Relaxed point defects in PtSi2 (Pnnm)

Each is one defect in a periodic cell, named by the atoms that it adds and removes. Nearby atoms may have rearranged, and its site needn't be the most stable one. Unless it was free, the lattice is the bulk crystal's, which may come from another functional.

P in place of one Si atom (PPt16Si31), relaxed in r2SCAN:
48
Lattice="-5.6209 -6.0501 5.6412 5.6209 -6.0501 5.6412 5.6209 6.0501 5.6412" pbc="T T T"
Si -0.93 -2.293 2.847
Pt 0.003 -0.012 2.833
Pt 2.838 -3.029 4.237
Si 1.907 -0.743 4.239
Si 3.734 0.747 4.235
Pt 2.822 3.034 4.238
Pt 5.622 -6.036 5.641
Si 0.923 -3.766 5.641
Si -0.921 -2.292 5.641
Si 4.734 -2.273 5.641
Pt -0.002 -0.005 5.641
Si 4.72 3.798 5.641
Si 1.896 -6.788 7.049
Si -1.903 -5.312 7.047
Pt 2.838 -3.029 7.045
Si 1.907 -0.743 7.044
Si 3.734 0.747 7.048
Pt 2.822 3.034 7.044
Si -3.73 -6.802 7.058
Si 3.73 -5.316 7.063
Si -0.913 -8.329 8.448
Si 0.917 -3.763 8.439
Si -0.93 -2.293 8.435
Pt 0.003 -0.012 8.449
Pt -0.004 -6.045 8.454
Si 6.528 -3.781 8.509
Si 4.708 -2.279 8.476
Pt 5.617 0.005 8.47
Si 6.538 2.287 8.484
Pt 2.772 -9.08 9.871
Si 1.893 -6.783 9.86
Si 3.726 -5.31 9.871
Pt 2.805 -3.028 9.867
Si 1.891 -0.752 9.866
Si 7.517 -0.738 9.875
Si 3.718 0.738 9.876
Si 9.351 0.734 9.86
P 0.892 -9.79 11.282
Pt 0.012 -6.053 11.282
Si 0.915 -3.767 11.282
Si 6.539 -3.763 11.282
Si 4.701 -2.288 11.282
Pt 5.621 -0.002 11.282
Pt 2.772 -9.08 12.694
Si 1.893 -6.783 12.705
Si 3.726 -5.31 12.694
Pt 2.805 -3.028 12.698
Si 6.528 -3.781 14.056

Sc in place of one Pt atom (Pt15ScSi32), relaxed in r2SCAN:
48
Lattice="-5.6209 -6.0501 5.6412 5.6209 -6.0501 5.6412 5.6209 6.0501 5.6412" pbc="T T T"
Pt -0.007 -0.012 2.586
Si -0.915 -2.258 2.707
Pt 2.715 -3.064 4.207
Pt -2.765 -3.034 4.209
Si 1.798 -0.79 4.177
Si 3.673 0.636 4.162
Si 0.871 -3.819 5.643
Si -0.899 -2.305 5.643
Si 4.479 -2.31 5.643
Pt -0.007 -0.05 5.643
Si 4.589 2.756 5.643
Si 3.698 -5.361 6.893
Si -3.706 -6.899 6.956
Si 1.872 -6.854 7.019
Si -1.925 -5.321 7.036
Pt 2.715 -3.064 7.079
Pt -2.765 -3.034 7.078
Si 1.798 -0.79 7.109
Si 3.673 0.636 7.124
Si 6.493 -3.807 8.413
Si 4.704 -2.285 8.436
Si 6.489 2.26 8.43
Si -0.917 -8.335 8.491
Pt -0.038 -6.056 8.453
Si 0.868 -3.79 8.498
Pt 5.583 -0.006 8.474
Si -0.915 -2.258 8.579
Pt -0.007 -0.012 8.7
Si 1.976 -6.691 9.635
Si 3.842 -5.312 9.809
Pt 8.346 -3.099 9.841
Pt 2.886 -3.073 9.86
Si 7.492 -0.804 9.908
Si 3.696 0.729 9.892
Si 1.915 -0.849 9.971
Si 9.318 0.689 10.034
Sc 0.631 -10.946 11.284
Si 1.13 -8.303 11.284
Pt 0.018 -6.092 11.284
Si 1.135 -3.916 11.284
Si 6.494 -3.84 11.284
Si 4.731 -2.311 11.284
Pt 5.604 -0.037 11.284
Pt 2.886 -3.073 12.708
Pt 8.346 -3.099 12.728
Si 3.842 -5.312 12.759
Si 1.976 -6.691 12.933
Si 6.493 -3.807 14.155

Sc in place of one Si atom (Pt16ScSi31), relaxed in r2SCAN:
48
Lattice="-5.6209 -6.0501 5.6412 5.6209 -6.0501 5.6412 5.6209 6.0501 5.6412" pbc="T T T"
Si -0.884 -2.299 2.839
Pt 0.025 -0.014 2.763
Si 3.768 0.783 4.086
Pt 2.862 -3.085 4.214
Si 1.908 -0.73 4.182
Pt 2.828 3.005 4.213
Pt -2.765 -3.041 4.253
Si 0.961 -3.814 5.643
Si -0.859 -2.317 5.643
Si 3.768 -1.394 5.642
Pt 0.072 -0.037 5.642
Si 4.704 3.668 5.644
Si -3.671 -6.834 7.039
Si -1.869 -5.313 7
Si 3.762 -5.344 7.048
Pt -2.764 -3.041 7.033
Si 1.931 -6.82 7.052
Pt 2.865 -3.084 7.072
Si 1.908 -0.73 7.103
Pt 2.826 3.004 7.074
Si 3.767 0.783 7.201
Si -0.859 -8.371 8.445
Si 6.594 -3.796 8.412
Si -0.883 -2.3 8.446
Pt 0.047 -6.076 8.465
Si 0.957 -3.794 8.467
Si 4.761 -2.321 8.484
Pt 0.026 -0.014 8.523
Pt 5.668 -0.025 8.462
Si 6.577 2.257 8.459
Si 1.925 -6.829 9.875
Si 3.769 -5.353 9.903
Pt 2.859 -3.063 9.878
Si 1.95 -0.784 9.888
Si 7.553 -0.769 9.875
Si 3.751 0.737 9.928
Si 9.383 0.707 9.879
Sc 0.285 -9.281 11.288
Pt 0.038 -6.04 11.284
Si 0.978 -3.78 11.285
Si 6.57 -3.804 11.283
Si 4.754 -2.312 11.283
Pt 0.014 -0.127 11.284
Pt 5.658 -0.03 11.283
Si 1.926 -6.828 12.693
Si 3.77 -5.352 12.666
Pt 2.86 -3.062 12.692
Si 6.593 -3.797 14.159
